Relaxed surfaces of Ge3P4 (P-43m)

Miller indices refer to the conventional cell with roughly a = 5.2 Å. A slab's termination, or an adsorbate's site, needn't be the most stable one. Unless it was free, the lattice is the bulk crystal's, which may come from another functional.

A (100) slab (18 Ge and 24 P atoms), relaxed in r2SCAN:
42
Lattice="7.3907 0 0 0 7.3907 0 0 0 29.5781" pbc="T T F"
Ge 3.695 0 6.739
P 1.73 0 8.095
P 5.661 0 8.095
P 2.571 3.695 8.106
P 4.82 3.695 8.106
Ge 1.98 1.847 9.527
Ge 5.411 1.847 9.527
Ge 1.98 5.544 9.527
Ge 5.411 5.544 9.527
P 0 1.751 10.826
P 0 5.64 10.826
P 3.695 2.006 11.096
P 3.695 5.385 11.096
Ge 0 3.695 12.141
Ge 3.695 0 12.243
P 1.632 0 13.337
P 5.759 0 13.337
P 2.035 3.695 13.345
P 5.356 3.695 13.345
Ge 1.835 1.835 14.789
Ge 5.556 1.835 14.789
Ge 1.835 5.556 14.789
Ge 5.556 5.556 14.789
P 0 1.632 16.241
P 3.695 2.035 16.233
P 3.695 5.356 16.233
P 0 5.759 16.241
Ge 0 3.695 17.335
Ge 3.695 0 17.437
P 2.006 3.695 18.482
P 5.385 3.695 18.482
P 1.751 0 18.752
P 5.64 0 18.752
Ge 1.847 1.98 20.051
Ge 5.544 1.98 20.051
Ge 1.847 5.411 20.051
Ge 5.544 5.411 20.051
P 0 1.73 21.483
P 3.695 2.571 21.472
P 3.695 4.82 21.472
P 0 5.661 21.483
Ge 0 3.695 22.839

A (100) slab (9 Ge and 12 P atoms), relaxed in r2SCAN with the first 7 atoms held:
21
Lattice="5.226 0 0 0 5.226 0 0 0 28.4135" pbc="T T F"
Ge 2.613 2.613 12.176
P 1.165 1.165 13.341
P 4.061 4.061 13.341
Ge 2.613 0 14.789
Ge 0 2.613 14.789
P 4.061 1.165 16.237
P 1.165 4.061 16.237
Ge 2.613 2.613 6.778
P 1.207 1.207 8.086
P 4.019 4.019 8.086
Ge 2.613 0 9.548
Ge 0 2.613 9.548
P 4.051 1.175 10.997
P 1.175 4.051 10.997
Ge 2.613 2.613 17.371
P 1.257 1.257 18.649
P 3.969 3.969 18.649
Ge 2.613 0 20.089
Ge 0 2.613 20.089
P 4.423 0.803 21.491
P 0.803 4.423 21.491

A (110) slab (24 Ge and 32 P atoms), relaxed in r2SCAN:
56
Lattice="9.0518 0 0 3.0173 8.5341 0 0 0 28.6815" pbc="T T F"
P 3.555 3.122 7.328
P 7.94 6.223 7.328
Ge 5.906 4.449 7.457
P 4.55 6.366 7.467
Ge 6.154 1.008 8.574
Ge 9.067 3.068 8.574
P 3.771 1.451 8.741
Ge 2.962 5.052 8.651
P 9.444 5.462 8.741
Ge 6.319 7.426 8.651
P 6.787 3.202 9.238
P 6.934 0.074 10.639
P 9.688 2.021 10.639
P 3.885 4.426 10.715
P 6.601 6.346 10.715
Ge 2.925 2.306 10.761
Ge 8.92 6.545 10.761
P 6.626 3.43 12.192
P 3.583 7.734 12.343
Ge 5.982 1.174 12.454
Ge 8.968 3.286 12.454
Ge 2.894 5.496 12.535
Ge 5.923 7.637 12.535
P 3.648 1.319 12.744
P 9.61 5.535 12.744
P 0.892 2.261 14.334
P 3.606 4.18 14.347
Ge 5.935 4.408 14.286
P 6.926 6.528 14.347
P 9.64 8.447 14.334
Ge 8.952 0.141 14.395
P 3.575 1.268 15.937
P 9.682 5.586 15.937
Ge 5.911 1.229 16.146
Ge 8.94 3.37 16.146
Ge 2.965 5.441 16.228
Ge 5.951 7.553 16.228
P 6.6 3.467 16.339
P 3.609 7.697 16.489
Ge 2.886 2.278 17.92
Ge 8.96 6.573 17.92
P 6.903 0.159 17.966
P 9.618 2.079 17.966
P 3.917 4.341 18.042
P 6.671 6.288 18.042
P 3.77 7.469 19.443
P 3.41 1.195 19.941
P 9.806 5.718 19.941
Ge 5.979 0.785 20.031
Ge 9.336 3.159 20.031
Ge 3.136 5.275 20.108
Ge 6.05 7.335 20.108
Ge 8.923 0.182 21.224
P 7.567 2.099 21.215
P 1.906 1.956 21.353
P 9.589 7.39 21.353

A (311) slab (21 Ge and 28 P atoms), relaxed in r2SCAN with the first 23 atoms held:
49
Lattice="7.3907 0 0 3.6954 12.2561 0 0 0 25.4523" pbc="T T F"
P 3.695 4.578 10.281
P 7.391 4.215 10.453
P 5.744 10.645 10.624
P 9.038 10.645 10.624
Ge 1.848 5.014 11.677
Ge 5.543 5.014 11.677
Ge 3.695 11.142 11.677
P 7.391 1.235 11.857
P 3.695 0.872 12.028
P 5.342 7.303 12.199
P 9.439 7.303 12.199
Ge 1.848 1.671 13.253
Ge 5.543 1.671 13.253
Ge 7.391 7.799 13.253
P 7.391 10.149 13.433
P 3.695 9.786 13.604
P 1.647 3.96 13.775
P 5.744 3.96 13.775
Ge 3.695 4.457 14.829
Ge 5.543 10.585 14.829
Ge 9.238 10.585 14.829
P 3.695 6.806 15.008
P 7.391 6.443 15.18
Ge 3.695 8.9 6.725
P 3.695 11.249 7.118
P 7.391 9.972 7.476
P 2.57 1.438 8.215
P 4.821 1.438 8.215
Ge 7.391 5.408 8.381
Ge 5.637 11.398 8.459
Ge 9.145 11.398 8.459
P 3.695 7.643 8.796
P 7.391 8.104 8.788
Ge 5.461 8.403 10.139
Ge 9.32 8.403 10.139
Ge 3.695 2.193 10.15
P 2.023 0.61 15.335
P 5.368 0.61 15.335
Ge 5.539 7.31 16.379
Ge 9.243 7.31 16.379
Ge 7.391 0.692 16.624
P 7.391 3.065 16.805
P 3.695 3.251 16.844
P 4.834 9.567 16.907
P 9.948 9.567 16.907
Ge 1.746 4.011 17.926
Ge 5.644 4.011 17.926
P 6.258 6.239 18.417
P 8.524 6.239 18.417

A (211) slab (15 Ge and 20 P atoms), relaxed in r2SCAN with the first 14 atoms held:
35
Lattice="7.3907 0 0 0 9.0518 0 0 0 23.8485" pbc="T T F"
Ge 1.848 6.035 10.382
Ge 5.543 6.035 10.382
P 2.048 8.379 10.498
P 5.342 8.379 10.498
P 0 2.345 11.217
Ge 0 0 11.449
P 3.695 2.017 11.449
Ge 1.848 3.017 12.516
Ge 5.543 3.017 12.516
P 1.647 5.362 12.631
P 5.744 5.362 12.631
P 3.695 8.379 13.351
Ge 3.695 6.035 13.582
P 0 8.052 13.582
P 0 8.291 6.927
Ge 0 5.902 6.995
P 2.566 1.823 7.51
P 4.825 1.823 7.51
P 3.695 7.228 7.463
Ge 1.926 8.701 8.219
Ge 5.465 8.701 8.219
P 3.695 5.513 8.999
Ge 3.695 2.873 9.263
P 0 5.087 9.26
Ge 1.79 0.051 14.607
Ge 5.601 0.051 14.607
P 2.025 2.364 14.749
P 5.366 2.364 14.749
P 0 5.04 15.781
P 3.695 5.242 15.797
Ge 0 2.677 15.992
Ge 1.743 6.17 16.716
Ge 5.648 6.17 16.716
P 1.127 8.45 16.839
P 6.264 8.45 16.839
